Relaxed structures: Fd-3m ZnGa2O4(110) on Fd-3m ZnAl2O4(110)

1 cell of ZnGa2O4(110) on 1 of ZnAl2O4(110), with [1-10] along [1-10]; the film is strained by −3.1% and −3.1% in the plane and +2.7% along its normal. The learned potential PET-MAD placed the film on the substrate, for up to three pairs of terminations. DFT then relaxed up to 6 Å on each side of the interface, with the rest of the substrate held and the rest of the film rigid, and the same atoms of each slab alone.

The interface (28 Al, 28 Ga, 112 O and 28 Zn atoms), relaxed in r2SCAN+rVV10:
196
Lattice="5.7 0 0 0 8.0611 0 0 0 56" pbc="T T F"
O 2.866 4.608 7.191
O 2.851 1.198 7.675
Al 2.853 3.015 7.723
Zn 2.852 5.989 8.5
O 1.526 2.832 8.949
O 1.37 7.19 8.946
O 4.332 7.191 8.949
Al 1.566 0.882 9.017
Al 4.135 0.881 9.021
O 4.173 2.827 8.956
Zn 5.697 3.913 9.081
O 0.002 0.923 10.007
Al 0.001 7.003 10.149
O 2.848 1.16 10.297
Al 2.848 3.041 10.416
O 2.85 4.896 10.454
O 0 5.151 10.455
Zn 0 1.968 11.72
Al 1.438 5.068 11.729
Al 4.261 5.068 11.728
O 1.243 6.94 11.733
O 4.456 6.94 11.734
O 1.558 3.135 11.761
O 4.139 3.135 11.762
Zn 2.85 7.971 11.799
O 2.85 4.924 12.998
O 0 5.153 12.998
Al 2.85 3.023 13.16
Al 0 7.053 13.16
O 0 0.893 13.322
O 2.85 1.122 13.322
Al 1.425 1.008 14.585
Al 4.275 1.008 14.585
O 1.587 2.908 14.585
O 4.113 2.908 14.585
Zn 0 4.03 14.585
Zn 2.85 6.046 14.585
O 1.263 7.168 14.585
O 4.437 7.168 14.585
O 0 0.893 15.848
O 2.85 1.122 15.848
Al 2.85 3.023 16.01
Al 0 7.053 16.01
O 2.85 4.924 16.172
O 0 5.153 16.172
Zn 2.85 0 17.435
Zn 0 2.015 17.435
O 1.587 3.137 17.435
O 4.113 3.137 17.435
Al 1.425 5.038 17.435
Al 4.275 5.038 17.435
O 1.263 6.939 17.435
O 4.437 6.939 17.435
O 2.85 4.924 18.698
O 0 5.153 18.698
Al 2.85 3.023 18.86
Al 0 7.053 18.86
O 0 0.893 19.022
O 2.85 1.122 19.022
Al 1.425 1.008 20.285
Al 4.275 1.008 20.285
O 1.587 2.908 20.285
O 4.113 2.908 20.285
Zn 0 4.03 20.285
Zn 2.85 6.046 20.285
O 1.263 7.168 20.285
O 4.437 7.168 20.285
O 0 0.893 21.548
O 2.85 1.122 21.548
Al 2.85 3.023 21.71
Al 0 7.053 21.71
O 2.85 4.924 21.872
O 0 5.153 21.872
Zn 2.85 0.002 23.138
Zn 0 2.018 23.131
O 1.585 3.138 23.136
O 4.115 3.138 23.137
Al 1.425 5.039 23.137
Al 4.275 5.039 23.137
O 1.265 6.941 23.13
O 4.435 6.941 23.13
O 2.85 4.924 24.402
O 0 5.152 24.405
Al 2.85 3.028 24.566
Al 0 7.058 24.554
O 0 0.901 24.718
O 2.85 1.131 24.717
O 1.292 7.181 25.948
O 4.408 7.181 25.948
Al 1.428 1.014 25.98
Al 4.272 1.014 25.98
O 1.591 2.905 25.995
O 4.109 2.905 25.995
Zn 0 4.01 25.979
Zn 2.85 6.03 25.998
O 0 0.954 27.249
O 2.85 1.097 27.262
Al 2.85 2.983 27.439
Ga 0 7.069 27.446
O 2.85 4.876 27.564
O 0 5.114 27.579
Zn 2.85 0.058 28.906
Zn 0 1.947 28.923
O 1.585 3.046 28.874
O 4.114 3.046 28.874
Ga 1.428 5.005 28.911
Ga 4.272 5.005 28.911
O 1.3 6.968 28.927
O 4.4 6.968 28.927
O 2.85 4.929 30.266
O 0 5.076 30.264
Ga 2.85 2.991 30.412
Ga 0 7.022 30.426
O 0 0.909 30.574
O 2.85 1.055 30.577
Ga 1.424 0.982 31.927
Ga 4.275 0.982 31.927
O 1.559 2.933 31.921
O 4.141 2.933 31.921
Zn 0 4.063 31.928
Zn 2.85 5.955 31.923
O 1.292 7.09 31.926
O 4.408 7.089 31.926
O 0 0.903 33.282
O 2.85 1.058 33.281
Ga 2.85 2.996 33.432
Ga 0 7.026 33.43
O 2.85 4.935 33.58
O 0 5.087 33.58
Zn 2.849 0.032 34.941
Zn 0 1.929 34.943
O 1.558 3.063 34.942
O 4.143 3.064 34.942
Ga 1.424 5.011 34.942
Ga 4.275 5.012 34.943
O 1.292 6.959 34.942
O 4.407 6.96 34.942
O 2.85 4.934 36.305
O 0 5.089 36.304
Ga 2.85 2.995 36.452
Ga 0 7.027 36.454
O 0 0.904 36.603
O 2.85 1.057 36.603
Ga 1.425 0.982 37.965
Ga 4.274 0.98 37.965
O 1.557 2.929 37.965
O 4.142 2.928 37.965
Zn 5.699 4.062 37.964
Zn 2.85 5.959 37.965
O 1.293 7.095 37.964
O 4.407 7.093 37.964
O 0 0.903 39.327
O 2.85 1.058 39.326
Ga 2.85 2.996 39.477
Ga 0 7.026 39.475
O 2.85 4.935 39.625
O 0 5.087 39.626
Zn 2.849 0.032 40.986
Zn 0 1.929 40.988
O 1.558 3.063 40.987
O 4.143 3.064 40.987
Ga 1.424 5.011 40.988
Ga 4.275 5.012 40.988
O 1.292 6.959 40.987
O 4.407 6.96 40.987
O 2.85 4.934 42.35
O 0 5.089 42.349
Ga 2.85 2.995 42.497
Ga 0 7.027 42.499
O 0 0.904 42.648
O 2.85 1.057 42.648
Ga 1.409 1.007 44.005
Ga 4.29 1.007 44.004
O 1.579 2.933 44.014
O 4.119 2.932 44.014
Zn 5.699 3.994 43.956
Zn 2.85 5.913 44.022
O 1.314 7.092 43.989
O 4.385 7.092 43.989
O 2.85 1.059 45.335
O 0 0.875 45.392
Ga -0.001 7.027 45.44
Ga 2.851 2.954 45.641
O 0 5.114 45.558
O 2.851 4.948 45.758
Zn 2.85 7.936 46.747
Ga 1.317 4.882 46.945
Ga 4.384 4.881 46.948
O 1.496 3.069 46.986
O 4.204 3.067 46.987
O 1.352 6.861 46.982
O 4.349 6.862 46.985
Zn 0.001 1.899 47.358
Ga 0.003 7.076 48.345
O 0.002 5.199 48.378
O 0.003 0.686 48.82

The strained slab of Fd-3m ZnGa2O4(110) alone (28 Ga, 56 O and 14 Zn atoms), relaxed in r2SCAN+rVV10:
98
Lattice="5.7 0 0 0 8.0611 0 0 0 35.84" pbc="T T F"
O 0.006 0.689 7.074
O 0.001 5.201 7.504
Ga 0.002 7.077 7.538
Zn 0.001 1.886 8.548
O 1.494 3.064 8.905
O 4.207 3.064 8.905
Ga 1.317 4.879 8.934
Ga 4.384 4.879 8.933
O 1.35 6.869 8.901
O 4.351 6.869 8.899
Zn 2.85 7.942 9.125
O 2.851 4.949 10.12
Ga 2.851 2.954 10.242
O 0 5.113 10.318
Ga 0 7.027 10.44
O 0 0.88 10.49
O 2.85 1.056 10.546
Ga 1.41 1.008 11.879
Ga 4.29 1.008 11.879
O 1.579 2.934 11.87
O 4.121 2.934 11.87
Zn 0 4.001 11.921
Zn 2.85 5.919 11.858
O 1.312 7.093 11.893
O 4.388 7.093 11.893
O 5.699 0.904 13.234
O 2.85 1.06 13.233
Ga 2.85 2.998 13.384
Ga 0 7.027 13.382
O 2.85 4.936 13.532
O 0 5.088 13.532
Zn 2.849 0.033 14.893
Zn 0 1.93 14.894
O 1.557 3.064 14.894
O 4.143 3.065 14.894
Ga 1.424 5.012 14.894
Ga 4.275 5.013 14.895
O 1.292 6.96 14.894
O 4.407 6.961 14.894
O 2.849 4.935 16.257
O 0 5.09 16.256
Ga 2.85 2.997 16.404
Ga 0 7.028 16.406
O 0 0.906 16.555
O 2.85 1.058 16.555
Ga 1.425 0.983 17.917
Ga 4.274 0.982 17.917
O 1.556 2.93 17.917
O 4.142 2.929 17.917
Zn 5.699 4.064 17.916
Zn 2.85 5.961 17.917
O 1.293 7.096 17.916
O 4.407 7.094 17.916
O 5.699 0.904 19.279
O 2.85 1.06 19.278
Ga 2.85 2.998 19.429
Ga 0 7.027 19.427
O 2.85 4.936 19.577
O 0 5.088 19.578
Zn 2.849 0.033 20.938
Zn 0 1.93 20.94
O 1.557 3.064 20.939
O 4.143 3.065 20.939
Ga 1.424 5.012 20.939
Ga 4.275 5.013 20.94
O 1.292 6.96 20.939
O 4.407 6.961 20.939
O 2.849 4.935 22.302
O 0 5.09 22.301
Ga 2.85 2.997 22.449
Ga 0 7.028 22.451
O 0 0.906 22.6
O 2.85 1.058 22.6
Zn 5.699 3.995 23.908
O 1.314 7.093 23.941
O 4.385 7.093 23.941
Ga 1.409 1.008 23.957
Ga 4.29 1.008 23.956
O 1.579 2.934 23.966
O 4.119 2.933 23.966
Zn 2.85 5.914 23.974
O 0 0.876 25.344
O 2.85 1.06 25.287
Ga 5.699 7.028 25.392
O 0 5.115 25.51
Ga 2.851 2.955 25.593
O 2.851 4.949 25.71
Zn 2.85 7.938 26.699
O 1.496 3.07 26.938
O 4.204 3.069 26.939
Ga 1.317 4.883 26.897
Ga 4.384 4.883 26.9
O 1.352 6.862 26.934
O 4.349 6.863 26.936
Zn 0.001 1.901 27.31
O 0.001 5.2 28.33
Ga 0.003 7.077 28.297
O 0.003 0.687 28.772
